Relaxed point defects in Zr3GaN (Cmcm)

Each is one defect in a periodic cell, named by the atoms that it adds and removes. Nearby atoms may have rearranged, and its site needn't be the most stable one. Unless it was free, the lattice is the bulk crystal's, which may come from another functional.

One interstitial He atom (Ga4HeN4Zr12), relaxed in r2SCAN with the lattice free:
21
Lattice="6.802 -0.0051 0.0017 5.1058 -5.7593 0.0168 10.2008 0.016 -8.8773" pbc="T T T"
N 10.199 0.009 -8.857
N 13.596 -0.015 -8.873
Zr 11.883 -1.461 -8.409
Zr 15.311 -1.445 -8.405
Zr 18.703 -5.197 -6.663
Ga 13.611 -2.909 -6.67
Ga 16.987 -2.924 -6.659
Zr 15.299 -5.137 -6.627
Zr 11.895 -1.369 -4.891
Zr 8.498 -1.484 -4.835
He 11.892 -3.352 -4.552
N 11.905 -5.718 -4.425
N 10.193 0.004 -4.416
Zr 10.12 -4.281 -3.917
Zr 13.68 -4.335 -3.94
Zr 3.409 -0.648 -2.191
Zr 6.786 -0.576 -2.219
Ga 5.129 -2.82 -2.055
Ga 8.471 -2.822 -2.14
Zr 6.81 -4.332 -0.396
Zr 10.196 -4.327 -0.412
